Relaxed structures from a DFT study of SiH3Cl adsorbed on Si-terminated TiSi(210) (axes b < c < a)

They can include metastable forms and reference structures, such as a clean host or a free molecule. Learned potentials proposed many of the starting structures, and made any amorphous part.

A slab (ClH3Si33Ti32), relaxed in rev-vdW-DF2 with the first 36 atoms held:
69
Lattice="10.9641 0 0 -4.5495 8.8918 0 0 0 25" pbc="T T F"
Si -0.157 1.901 6
Si 4.657 3.206 6
Si -2.432 6.347 6
Si 2.382 7.652 6
Ti 2.087 3.151 6.142
Ti 6.984 4.295 6.142
Ti -0.188 7.597 6.142
Ti 4.709 8.741 6.142
Ti 1.447 0.019 6.636
Ti 6.344 1.162 6.636
Ti -0.828 4.465 6.636
Ti 4.069 5.608 6.636
Si 3.774 1.107 6.778
Si 8.588 2.413 6.778
Si 1.499 5.553 6.778
Si 6.313 6.859 6.778
Si 8.401 0.67 8.426
Si 2.251 1.975 8.426
Si 6.126 5.116 8.426
Si -0.024 6.421 8.426
Ti -0.319 1.92 8.568
Ti 4.578 3.064 8.568
Ti -2.594 6.366 8.568
Ti 2.303 7.51 8.568
Ti 7.73 3.234 9.062
Ti 1.663 4.377 9.062
Ti 5.455 7.68 9.062
Ti -0.612 8.823 9.062
Si 6.182 1.181 9.204
Si -0.907 4.322 9.204
Si 3.907 5.627 9.204
Si -3.182 8.768 9.204
Si -0.155 0.744 10.852
Si 3.72 3.885 10.852
Si -2.43 5.19 10.852
Si 1.445 8.331 10.852
Ti 8.235 0.678 11.035
Ti 2.174 1.825 11.03
Ti 5.958 5.16 11.014
Ti -0.106 6.267 11.036
Ti 5.319 1.992 11.485
Ti -0.745 3.135 11.521
Ti 3.049 6.453 11.521
Ti -3.025 7.592 11.497
Si 7.635 3.115 11.627
Si 1.515 4.35 11.62
Si -0.761 8.793 11.614
Si 5.353 7.575 11.695
Ti 3.567 3.941 13.349
Si 6.114 3.93 13.337
Ti -0.222 0.663 13.359
Ti -2.487 5.054 13.389
Ti 1.308 8.394 13.353
Si 1.341 2.723 13.509
Si -0.966 7.19 13.494
Si 3.896 8.399 13.559
Ti 2.941 0.819 13.765
Ti 0.662 5.27 13.769
Ti 7.841 2 13.884
Ti 5.582 6.32 13.971
Si -3.213 7.686 14.131
Si 5.2 1.878 14.154
Si -0.871 3.151 14.185
Si 2.929 6.316 14.199
H -2.433 5.479 15.165
H 7.345 2.519 15.672
Si 7.947 4.032 15.657
Cl 6.056 5.139 16.304
H 8.636 4.002 16.978

A slab (ClH3Si33Ti32), relaxed in rev-vdW-DF2 with the first 36 atoms held:
69
Lattice="10.9641 0 0 -4.5495 8.8918 0 0 0 25" pbc="T T F"
Si -0.157 1.901 6
Si 4.657 3.206 6
Si -2.432 6.347 6
Si 2.382 7.652 6
Ti 2.087 3.151 6.142
Ti 6.984 4.295 6.142
Ti -0.188 7.597 6.142
Ti 4.709 8.741 6.142
Ti 1.447 0.019 6.636
Ti 6.344 1.162 6.636
Ti -0.828 4.465 6.636
Ti 4.069 5.608 6.636
Si 3.774 1.107 6.778
Si 8.588 2.413 6.778
Si 1.499 5.553 6.778
Si 6.313 6.859 6.778
Si 8.401 0.67 8.426
Si 2.251 1.975 8.426
Si 6.126 5.116 8.426
Si -0.024 6.421 8.426
Ti -0.319 1.92 8.568
Ti 4.578 3.064 8.568
Ti -2.594 6.366 8.568
Ti 2.303 7.51 8.568
Ti 7.73 3.234 9.062
Ti 1.663 4.377 9.062
Ti 5.455 7.68 9.062
Ti -0.612 8.823 9.062
Si 6.182 1.181 9.204
Si -0.907 4.322 9.204
Si 3.907 5.627 9.204
Si -3.182 8.768 9.204
Si -0.155 0.744 10.852
Si 3.72 3.885 10.852
Si -2.43 5.19 10.852
Si 1.445 8.331 10.852
Ti 8.238 0.71 11.034
Ti 2.164 1.826 11.042
Ti 5.956 5.137 11.04
Ti -0.102 6.274 11.029
Ti 5.325 2.012 11.517
Ti -0.751 3.143 11.511
Ti 3.047 6.436 11.481
Ti -3.01 7.579 11.49
Si 1.513 4.349 11.622
Si -0.757 8.808 11.618
Si 7.621 3.141 11.665
Si 5.372 7.563 11.658
Ti -0.226 0.653 13.382
Ti 3.589 3.947 13.355
Ti -2.488 5.107 13.352
Ti 1.307 8.388 13.352
Si 3.863 8.36 13.365
Si 1.313 2.756 13.521
Si 6.178 3.962 13.545
Si -0.95 7.188 13.502
Ti 2.958 0.844 13.774
Ti 0.664 5.294 13.762
Ti 7.915 1.877 13.878
Ti 5.558 6.425 13.96
Si 2.917 6.316 14.14
Si -3.168 7.619 14.131
Si 5.236 1.872 14.199
Si -0.929 3.273 14.186
H 0.186 0.601 15.16
Si 9.61 0.872 15.665
H 8.025 1.242 15.695
Cl 5.03 7.62 16.401
H 9.985 1.521 16.954

A slab (ClH3Si33Ti32), relaxed in rev-vdW-DF2 with the first 36 atoms held:
69
Lattice="10.9641 0 0 -4.5495 8.8918 0 0 0 25" pbc="T T F"
Si -0.157 1.901 6
Si 4.657 3.206 6
Si -2.432 6.347 6
Si 2.382 7.652 6
Ti 2.087 3.151 6.142
Ti 6.984 4.295 6.142
Ti -0.188 7.597 6.142
Ti 4.709 8.741 6.142
Ti 1.447 0.019 6.636
Ti 6.344 1.162 6.636
Ti -0.828 4.465 6.636
Ti 4.069 5.608 6.636
Si 3.774 1.107 6.778
Si 8.588 2.413 6.778
Si 1.499 5.553 6.778
Si 6.313 6.859 6.778
Si 8.401 0.67 8.426
Si 2.251 1.975 8.426
Si 6.126 5.116 8.426
Si -0.024 6.421 8.426
Ti -0.319 1.92 8.568
Ti 4.578 3.064 8.568
Ti -2.594 6.366 8.568
Ti 2.303 7.51 8.568
Ti 7.73 3.234 9.062
Ti 1.663 4.377 9.062
Ti 5.455 7.68 9.062
Ti -0.612 8.823 9.062
Si 6.182 1.181 9.204
Si -0.907 4.322 9.204
Si 3.907 5.627 9.204
Si -3.182 8.768 9.204
Si -0.155 0.744 10.852
Si 3.72 3.885 10.852
Si -2.43 5.19 10.852
Si 1.445 8.331 10.852
Ti 8.228 0.686 11.04
Ti 2.169 1.825 11.042
Ti 5.96 5.136 11.027
Ti -0.086 6.265 11.034
Ti 5.321 2.014 11.49
Ti -0.732 3.138 11.514
Ti 3.044 6.441 11.515
Ti -3.028 7.596 11.478
Si 7.635 3.126 11.618
Si 5.347 7.574 11.623
Si 1.524 4.342 11.665
Si -0.755 8.824 11.658
Ti -0.184 0.606 13.355
Ti 3.618 3.891 13.353
Ti -2.467 5.049 13.352
Si -0.991 7.132 13.364
Ti 1.329 8.328 13.381
Si 1.347 2.693 13.548
Si 6.206 3.915 13.502
Si 3.935 8.343 13.52
Ti 7.899 1.905 13.768
Ti 5.612 6.329 13.761
Ti 0.67 5.32 13.879
Ti 2.982 0.747 13.965
Si 5.257 1.869 14.131
Si -3.208 7.566 14.137
Si -0.902 3.154 14.2
Si 3.042 6.228 14.188
H 1.524 8.694 15.16
H 0.209 5.782 15.694
Si 0.838 7.285 15.662
Cl -0.922 8.523 16.391
H 1.572 7.213 16.959

A slab (ClH3Si33Ti32), relaxed in rev-vdW-DF2 with the first 36 atoms held:
69
Lattice="10.9641 0 0 -4.5495 8.8918 0 0 0 25" pbc="T T F"
Si -0.157 1.901 6
Si 4.657 3.206 6
Si -2.432 6.347 6
Si 2.382 7.652 6
Ti 2.087 3.151 6.142
Ti 6.984 4.295 6.142
Ti -0.188 7.597 6.142
Ti 4.709 8.741 6.142
Ti 1.447 0.019 6.636
Ti 6.344 1.162 6.636
Ti -0.828 4.465 6.636
Ti 4.069 5.608 6.636
Si 3.774 1.107 6.778
Si 8.588 2.413 6.778
Si 1.499 5.553 6.778
Si 6.313 6.859 6.778
Si 8.401 0.67 8.426
Si 2.251 1.975 8.426
Si 6.126 5.116 8.426
Si -0.024 6.421 8.426
Ti -0.319 1.92 8.568
Ti 4.578 3.064 8.568
Ti -2.594 6.366 8.568
Ti 2.303 7.51 8.568
Ti 7.73 3.234 9.062
Ti 1.663 4.377 9.062
Ti 5.455 7.68 9.062
Ti -0.612 8.823 9.062
Si 6.182 1.181 9.204
Si -0.907 4.322 9.204
Si 3.907 5.627 9.204
Si -3.182 8.768 9.204
Si -0.155 0.744 10.852
Si 3.72 3.885 10.852
Si -2.43 5.19 10.852
Si 1.445 8.331 10.852
Ti 8.221 0.688 11.041
Ti 2.171 1.823 11.039
Ti 5.955 5.139 11.032
Ti -0.098 6.268 11.039
Ti 5.327 2.007 11.493
Ti -0.751 3.142 11.509
Ti 3.046 6.444 11.489
Ti -3.02 7.592 11.509
Si 7.623 3.138 11.641
Si 1.516 4.345 11.625
Si 5.35 7.576 11.616
Si -0.747 8.798 11.631
Ti 3.583 3.926 13.343
Ti -0.21 0.624 13.353
Ti -2.484 5.091 13.356
Si 1.293 2.732 13.526
Si 6.187 3.934 13.519
Si -0.97 7.178 13.512
Si 3.927 8.341 13.483
Ti 1.324 8.397 13.455
Ti 2.908 0.825 13.764
Ti 7.839 1.872 13.826
Ti 0.66 5.265 13.776
Ti 5.592 6.355 13.772
Si 5.151 1.906 14.118
Si 2.985 6.252 14.14
Si -0.948 3.184 14.185
Si -3.205 7.625 14.189
H 1.208 8.162 15.307
H 7.821 1.671 15.684
Si 6.724 0.479 15.819
H 5.825 1.091 16.838
Cl 3.433 8.148 17.02

A slab (ClH3Si33Ti32), relaxed in rev-vdW-DF2 with the first 36 atoms held:
69
Lattice="10.9641 0 0 -4.5495 8.8918 0 0 0 25" pbc="T T F"
Si -0.157 1.901 6
Si 4.657 3.206 6
Si -2.432 6.347 6
Si 2.382 7.652 6
Ti 2.087 3.151 6.142
Ti 6.984 4.295 6.142
Ti -0.188 7.597 6.142
Ti 4.709 8.741 6.142
Ti 1.447 0.019 6.636
Ti 6.344 1.162 6.636
Ti -0.828 4.465 6.636
Ti 4.069 5.608 6.636
Si 3.774 1.107 6.778
Si 8.588 2.413 6.778
Si 1.499 5.553 6.778
Si 6.313 6.859 6.778
Si 8.401 0.67 8.426
Si 2.251 1.975 8.426
Si 6.126 5.116 8.426
Si -0.024 6.421 8.426
Ti -0.319 1.92 8.568
Ti 4.578 3.064 8.568
Ti -2.594 6.366 8.568
Ti 2.303 7.51 8.568
Ti 7.73 3.234 9.062
Ti 1.663 4.377 9.062
Ti 5.455 7.68 9.062
Ti -0.612 8.823 9.062
Si 6.182 1.181 9.204
Si -0.907 4.322 9.204
Si 3.907 5.627 9.204
Si -3.182 8.768 9.204
Si -0.155 0.744 10.852
Si 3.72 3.885 10.852
Si -2.43 5.19 10.852
Si 1.445 8.331 10.852
Ti 8.224 0.691 11.044
Ti 2.174 1.82 11.04
Ti 5.956 5.142 11.031
Ti -0.096 6.267 11.042
Ti 5.316 2.005 11.5
Ti -0.746 3.143 11.509
Ti 3.045 6.441 11.493
Ti -3.032 7.592 11.496
Si 7.623 3.132 11.628
Si 1.519 4.338 11.635
Si 5.341 7.583 11.629
Si -0.749 8.79 11.629
Ti 3.598 3.884 13.345
Ti -0.208 0.63 13.355
Ti -2.491 5.07 13.354
Ti 1.298 8.31 13.444
Si 1.303 2.725 13.525
Si 6.182 3.915 13.516
Si -0.996 7.154 13.467
Si 3.912 8.354 13.537
Ti 2.927 0.829 13.766
Ti 7.88 1.913 13.784
Ti 0.682 5.303 13.82
Ti 5.619 6.349 13.769
Si 3.046 6.222 14.126
Si 5.225 1.852 14.156
Si -0.931 3.181 14.193
Si -3.199 7.63 14.19
H 1.268 8.561 15.274
H 0.466 5.497 15.665
Si 0.788 7.092 15.772
H -0.439 7.501 16.522
Cl 2.248 6.944 17.291
